Relaxed crystal structures

K3VO4 (Pnma), relaxed in r2SCAN:
{"group": "Pnma", "cell": {"a": 7.739, "b": 8.677, "c": 8.286}, "sites": [["K", "4c", 0.1666, 0.25, 0.0328], ["K", "8d", 0.0449, 0.5296, 0.2746], ["V", "4c", 0.2201, 0.25, 0.5115], ["O", "4c", 0.0139, 0.25, 0.4348], ["O", "4c", 0.2095, 0.25, 0.719], ["O", "8d", 0.1742, 0.5863, 0.952]]}

Na3VO4 (Pnma), relaxed in r2SCAN:
{"group": "Pnma", "cell": {"a": 6.045, "b": 7.536, "c": 8.725}, "sites": [["Na", "4c", 0.1653, 0.25, -0.0691], ["Na", "8d", 0.124, 0.4741, 0.2079], ["V", "4c", 0.1375, 0.25, 0.4889], ["O", "4c", 0.9184, 0.25, 0.3634], ["O", "4c", 0.0485, 0.25, 0.6779], ["O", "8d", 0.2031, 0.5676, 0.9529]]}

K3VO4 (Pnma), relaxed in r2SCAN:
{"group": "Pnma", "cell": {"a": 6.541, "b": 8.316, "c": 9.858}, "sites": [["K", "4c", 0.1682, 0.25, 0.9284], ["K", "8d", 0.1437, 0.4729, 0.2057], ["V", "4c", 0.1574, 0.25, 0.4854], ["O", "4c", 0.9509, 0.25, 0.3774], ["O", "4c", 0.0844, 0.25, 0.6549], ["O", "8d", 0.1951, 0.5846, 0.9525]]}

Na3VO4 (P21/c), relaxed in r2SCAN:
{"group": "P2_1/c", "cell": {"a": 7.557, "b": 8.574, "c": 6.361, "beta": 97.02}, "sites": [["Na", "4e", 0.016, 0.2217, 0.4561], ["Na", "4e", 0.2759, 0.5606, 0.8131], ["Na", "4e", 0.4768, 0.2165, 0.3504], ["V", "4e", 0.243, 0.0026, 0.8446], ["O", "4e", 0.0305, 0.036, 0.7283], ["O", "4e", 0.2627, 0.6859, 0.4418], ["O", "4e", 0.2842, 0.1331, 0.0476], ["O", "4e", 0.3906, 0.0352, 0.6642]]}
